Relaxed crystal structures

La2MgRuO6 (P21/c), relaxed in r2SCAN:
{"group": "P2_1/c", "cell": {"a": 5.598, "b": 5.585, "c": 9.647, "beta": 125.05}, "sites": [["La", "4e", 0.2592, 0.0455, 0.7519], ["Mg", "2a", 0, 0, 0], ["Ru", "2d", 0.5, 0, 0.5], ["O", "4e", 0.1727, 0.0094, 0.2534], ["O", "4e", 0.2518, 0.703, 0.0389], ["O", "4e", 0.3382, 0.213, 0.0462]]}

La2CrRuO6 (P21/c), relaxed in r2SCAN:
{"group": "P2_1/c", "cell": {"a": 7.948, "b": 5.541, "c": 5.53, "beta": 89.31}, "sites": [["La", "4e", 0.2559, 0.4944, 0.0369], ["Ru", "2a", 0, 0, 0], ["Cr", "2b", 0.5, 0, 0], ["O", "4e", 0.257, 0.5793, 0.4866], ["O", "4e", 0.0518, 0.2108, 0.2876], ["O", "4e", 0.4615, 0.2184, 0.2824]]}

Sr2RuTcO6 (P21/c), relaxed in r2SCAN:
{"group": "P2_1/c", "cell": {"a": 7.899, "b": 5.583, "c": 5.558, "beta": 89.65}, "sites": [["Sr", "4e", 0.2477, 0.4965, 0.0195], ["Ru", "2a", 0, 0, 0], ["Tc", "2b", 0.5, 0, 0], ["O", "4e", 0.2503, 0.5584, 0.4956], ["O", "4e", 0.0283, 0.2202, 0.2799], ["O", "4e", 0.472, 0.2298, 0.2705]]}

Li2RuTaO6 (Pc), relaxed in r2SCAN:
{"group": "Pc", "cell": {"a": 7.444, "b": 5.063, "c": 5.375, "beta": 85.3}, "sites": [["Li", "2a", 0.2965, 0.7472, 0.593], ["Li", "2a", 0.8105, 0.2506, 0.0926], ["Ru", "2a", 0.0205, 0.7525, 0.015], ["Ta", "2a", 0.5215, 0.2513, 0.5267], ["O", "2a", 0.944, 0.9443, 0.3136], ["O", "2a", 0.0712, 0.4389, 0.1978], ["O", "2a", 0.2581, 0.8813, 0.9969], ["O", "2a", 0.437, 0.443, 0.8203], ["O", "2a", 0.5667, 0.9227, 0.6858], ["O", "2a", 0.7635, 0.3744, 0.5043]]}

La2CoRuO6 (P21/c), relaxed in r2SCAN:
{"group": "P2_1/c", "cell": {"a": 5.543, "b": 5.716, "c": 9.583, "beta": 125.32}, "sites": [["La", "4e", 0.2642, 0.0508, 0.7495], ["Co", "2a", 0, 0, 0], ["Ru", "2d", 0.5, 0, 0.5], ["O", "4e", 0.1748, 0.0176, 0.2571], ["O", "4e", 0.2482, 0.7058, 0.0424], ["O", "4e", 0.3408, 0.2074, 0.0435]]}

Li2RuSbO6 (Pnn2), relaxed in r2SCAN:
{"group": "Pnn2", "cell": {"a": 5.128, "b": 4.869, "c": 8.464}, "sites": [["Li", "2a", 0, 0, 0.36], ["Li", "2b", 0, 0.5, 0.2423], ["Ru", "2a", 0, 0, 0.9587], ["Sb", "2b", 0, 0.5, 0.6502], ["O", "4c", 0.3205, 0.2054, -0.0285], ["O", "4c", 0.1712, 0.7934, 0.1311], ["O", "4c", 0.8391, 0.2462, 0.8038]]}

La2CuRuO6 (P21/c), relaxed in r2SCAN:
{"group": "P2_1/c", "cell": {"a": 8.337, "b": 5.464, "c": 5.454, "beta": 89.6}, "sites": [["La", "4e", 0.2705, 0.4896, 0.0356], ["Ru", "2a", 0, 0, 0], ["Cu", "2b", 0.5, 0, 0], ["O", "4e", 0.2297, 0.5876, 0.4811], ["O", "4e", 0.0578, 0.2123, 0.2862], ["O", "4e", 0.4673, 0.2154, 0.2847]]}

Sr2FeRuO6 (P4/mbm), relaxed in r2SCAN:
{"group": "P4/mbm", "cell": {"a": 5.433, "c": 8.036}, "sites": [["Sr", "4f", 0, 0.5, 0.2339], ["Fe", "2a", 0, 0, 0], ["Ru", "2b", 0, 0, 0.5], ["O", "4e", 0, 0, 0.2564], ["O", "4g", 0.2455, 0.7455, 0], ["O", "4h", 0.3068, 0.8068, 0.5]]}
